Relaxed structures: Au(001) on LiF(001) (rock salt structure)

The metal film is strained to fit the substrate, and the learned potential PET-MAD placed it. DFT then relaxed the substrate's upper half and the film's two nearest planes, with the rest of the film rigid.

The substrate's slab alone (50 F and 50 Li atoms), relaxed in r2SCAN+rVV10:
100
Lattice="2.8095 8.4285 0 -8.4285 2.8095 0 0 0 28.1122" pbc="T T F"
F -4.215 1.407 5.5
F -1.405 1.407 5.5
F -7.024 4.216 5.5
F -4.215 4.216 5.5
F -1.405 4.216 5.5
F 1.404 4.216 5.5
F -4.215 7.026 5.5
F -1.405 7.026 5.5
F 1.404 7.026 5.5
F -4.215 9.835 5.5
Li 0 0.003 5.559
Li -5.619 2.812 5.559
Li -2.809 2.812 5.559
Li 0 2.812 5.559
Li -5.619 5.622 5.559
Li -2.809 5.622 5.559
Li 0 5.622 5.559
Li -5.619 8.431 5.559
Li -2.809 8.431 5.559
Li 0 8.431 5.559
F 0 0.002 7.512
Li -4.214 1.407 7.5
Li -1.404 1.407 7.5
F -5.619 2.812 7.512
F -2.809 2.812 7.512
F 0 2.812 7.512
Li -7.023 4.216 7.5
Li -4.214 4.216 7.5
Li -1.404 4.216 7.5
Li 1.405 4.216 7.5
F -5.619 5.621 7.512
F -2.809 5.621 7.512
F 0 5.621 7.512
Li -4.214 7.026 7.5
Li -1.404 7.026 7.5
Li 1.405 7.026 7.5
F -5.619 8.43 7.512
F -2.809 8.431 7.512
F 0 8.43 7.512
Li -4.214 9.835 7.5
Li 0 0 9.497
F -4.214 1.405 9.497
F -1.405 1.405 9.497
Li -5.619 2.809 9.497
Li -2.809 2.809 9.497
Li 0 2.809 9.497
F -7.024 4.214 9.497
F -4.214 4.214 9.497
F -1.405 4.214 9.497
F 1.405 4.214 9.497
Li -5.619 5.619 9.497
Li -2.809 5.619 9.497
Li 0 5.619 9.497
F -4.214 7.024 9.497
F -1.405 7.024 9.497
F 1.405 7.024 9.497
Li -5.619 8.428 9.497
Li -2.809 8.428 9.497
Li 0 8.428 9.497
F -4.214 9.833 9.497
Li -1.407 1.402 11.489
F -5.622 2.807 11.477
F -2.812 2.807 11.477
F -0.003 2.807 11.477
Li -7.027 4.211 11.489
Li -4.217 4.211 11.489
Li -1.407 4.211 11.489
Li 1.402 4.211 11.489
F -5.622 5.616 11.477
F -2.812 5.616 11.477
F -0.003 5.616 11.477
Li -4.217 7.021 11.489
Li -1.407 7.021 11.489
Li 1.402 7.021 11.489
F -5.622 8.426 11.477
F -2.812 8.426 11.477
F -0.003 8.426 11.477
F 2.807 8.426 11.477
Li -4.217 9.83 11.489
Li -1.407 9.83 11.489
Li -5.623 2.808 13.426
Li -2.814 2.808 13.426
Li -0.004 2.808 13.426
Li -5.623 5.617 13.426
Li -2.814 5.617 13.426
Li -0.004 5.617 13.426
Li -5.623 8.427 13.426
Li -2.814 8.427 13.426
Li -0.004 8.427 13.426
Li 2.805 8.427 13.426
F -1.407 1.398 13.485
F -7.026 4.208 13.485
F -4.216 4.208 13.485
F -1.407 4.208 13.485
F 1.403 4.208 13.485
F -4.216 7.017 13.485
F -1.407 7.017 13.485
F 1.403 7.017 13.485
F -4.216 9.827 13.485
F -1.407 9.827 13.485

The strained film alone (36 Au atoms), relaxed in r2SCAN+rVV10:
36
Lattice="2.8095 8.4285 0 -8.4285 2.8095 0 0 0 28.1122" pbc="T T F"
Au -1.793 1.833 15.923
Au -4.602 2.77 15.923
Au -7.412 3.706 15.923
Au -0.856 4.643 15.923
Au -3.666 5.58 15.923
Au -6.475 6.516 15.923
Au 0.08 7.452 15.923
Au -2.729 8.389 15.923
Au -5.539 9.325 15.923
Au 0.083 2.772 17.862
Au -2.726 3.708 17.862
Au -5.536 4.645 17.862
Au 1.02 5.581 17.862
Au -1.79 6.518 17.862
Au -4.599 7.454 17.862
Au 1.956 8.391 17.862
Au -0.853 9.327 17.862
Au -3.663 10.264 17.862
Au -1.784 1.841 19.824
Au -4.594 2.777 19.824
Au -7.403 3.714 19.824
Au -0.848 4.65 19.824
Au -3.657 5.587 19.824
Au -6.467 6.523 19.824
Au 0.089 7.46 19.824
Au -2.721 8.396 19.824
Au -5.53 9.333 19.824
Au 0.089 2.777 21.874
Au -2.721 3.714 21.874
Au -5.53 4.65 21.874
Au 1.025 5.587 21.874
Au -1.784 6.523 21.874
Au -4.594 7.46 21.874
Au 1.962 8.396 21.874
Au -0.848 9.333 21.874
Au -3.657 10.269 21.874
